Relaxed point defects in CuAlO2 (R-3m)

Each is one defect in a periodic cell, named by the atoms that it adds and removes. Nearby atoms may have rearranged, and its site needn't be the most stable one. Unless it was free, the lattice is the bulk crystal's, which may come from another functional.

One Cu vacancy (Al38Cu37O76, charge -1), relaxed in r2SCAN:
151
Lattice="-9.9572 -7.3913 0 1.4225 -12.3189 0 -1.4225 -5.7488 11.2953" pbc="T T T"
Cu -7.092 -17.213 0
Cu -8.535 -14.786 -0.001
Cu -5.688 -14.783 -0.001
Cu -2.843 -14.781 -0.001
Cu -7.114 -12.318 0.001
Cu -4.267 -12.32 -0.001
Cu -1.46 -12.32 0
Cu -8.516 -9.889 0.001
Cu -5.694 -9.852 -0.001
Cu -2.841 -9.858 0.001
Cu -0.018 -9.821 0
Cu -7.075 -7.391 0.001
Cu -4.267 -7.391 0.001
Cu -1.421 -7.392 0
Cu -5.692 -4.929 0.001
Cu -2.847 -4.927 0.001
Cu 0 -4.924 0.001
Cu -1.443 -2.497 0.001
O -8.535 -19.712 1.891
O -7.103 -17.243 1.858
O -4.263 -17.244 1.867
O -8.533 -14.784 1.864
O -5.688 -14.782 1.864
O -2.845 -14.783 1.865
O -7.112 -12.321 1.866
O -4.27 -12.32 1.865
O -1.432 -12.315 1.859
O -8.534 -9.867 1.859
O -5.691 -9.857 1.865
O -2.848 -9.854 1.867
O -0.009 -9.851 1.859
O -7.103 -7.388 1.859
O -4.266 -7.393 1.866
O -1.423 -7.392 1.865
O -2.846 -4.93 1.866
O 0.001 -4.933 1.867
O -1.423 -2.475 1.859
Al -8.535 -18.109 2.784
Al -5.69 -18.069 2.824
Al -7.113 -15.613 2.824
Al -4.264 -15.603 2.825
Al -1.417 -15.599 2.826
Al -8.534 -13.144 2.825
Al -5.69 -13.141 2.824
Al -2.837 -13.138 2.825
Al 0.034 -13.121 2.784
Al -9.957 -10.677 2.826
Al -7.119 -10.672 2.826
Al -4.27 -10.676 2.824
Al -1.422 -10.678 2.826
Al -8.569 -8.195 2.784
Al -5.698 -8.212 2.825
Al -2.846 -8.214 2.826
Al 0.003 -8.222 2.825
Al -1.422 -5.752 2.824
Al -4.266 -5.749 2.826
O -7.092 -18.879 3.793
O -8.533 -16.44 3.774
O -5.684 -16.422 3.785
O -2.841 -16.424 3.788
O -7.111 -13.967 3.784
O -4.264 -13.96 3.785
O -1.411 -13.955 3.774
O -8.535 -11.506 3.788
O -5.693 -11.498 3.785
O -2.852 -11.496 3.786
O -0.02 -11.487 3.794
O -9.957 -9.058 3.793
O -7.124 -9.028 3.775
O -4.272 -9.034 3.785
O -1.427 -9.031 3.788
O -5.684 -6.569 3.785
O -2.844 -6.571 3.785
O 0.001 -6.576 3.784
O -1.423 -4.114 3.784
Cu -8.536 -21.358 5.649
Cu -7.106 -18.885 5.648
Cu -8.533 -16.437 5.64
Cu -5.685 -16.425 5.648
Cu -9.95 -13.968 5.647
Cu -7.111 -13.966 5.647
Cu -4.261 -13.961 5.648
Cu -1.412 -13.955 5.64
Cu -5.696 -11.498 5.648
Cu -2.846 -11.493 5.649
Cu -0.007 -11.491 5.649
Cu -7.126 -9.03 5.641
Cu -4.273 -9.034 5.648
Cu -5.69 -6.57 5.648
Cu -2.851 -6.574 5.648
Cu -1.421 -4.101 5.647
Cu -2.831 -16.43 5.655
Cu -8.545 -11.504 5.655
Cu -1.425 -9.023 5.655
O -8.535 -21.345 7.512
O -9.958 -18.883 7.513
O -7.113 -18.888 7.511
O -4.273 -18.891 7.511
O -8.53 -16.428 7.507
O -5.685 -16.426 7.511
O -2.833 -16.431 7.521
O 0 -16.402 7.503
O -9.938 -13.972 7.502
O -7.106 -13.964 7.51
O -4.264 -13.961 7.511
O -1.423 -13.953 7.507
O -8.546 -11.504 7.521
O -5.693 -11.499 7.511
O -2.846 -11.493 7.512
O -7.117 -9.035 7.508
O -4.273 -9.037 7.511
O -1.424 -9.019 7.522
O -2.865 -6.58 7.503
Al -8.536 -19.707 8.472
Al -5.691 -19.711 8.47
Al -1.388 -17.265 8.512
Al -9.96 -17.237 8.47
Al -7.111 -17.245 8.47
Al -4.259 -17.247 8.471
Al -8.536 -14.781 8.47
Al -5.687 -14.783 8.472
Al -2.838 -14.787 8.47
Al 0 -14.783 8.47
Al -9.991 -12.338 8.512
Al -7.12 -12.321 8.471
Al -4.268 -12.318 8.472
Al -1.423 -12.315 8.471
Al -8.54 -9.861 8.47
Al -5.693 -9.856 8.471
Al -2.844 -9.846 8.472
Al -4.267 -7.39 8.472
Al -1.423 -7.351 8.512
O -8.534 -22.984 9.437
O -9.958 -20.526 9.429
O -7.111 -20.53 9.43
O -8.535 -18.067 9.43
O -5.691 -18.067 9.43
O -2.854 -18.072 9.437
O -9.948 -15.608 9.437
O -7.109 -15.605 9.429
O -4.266 -15.602 9.431
O -1.423 -15.592 9.437
O -8.525 -13.144 9.437
O -5.688 -13.139 9.431
O -2.846 -13.138 9.43
O -7.112 -10.676 9.431
O -4.269 -10.677 9.431
O -1.424 -10.675 9.432
O -5.695 -8.215 9.429
O -2.854 -8.216 9.438
O -1.423 -5.747 9.405
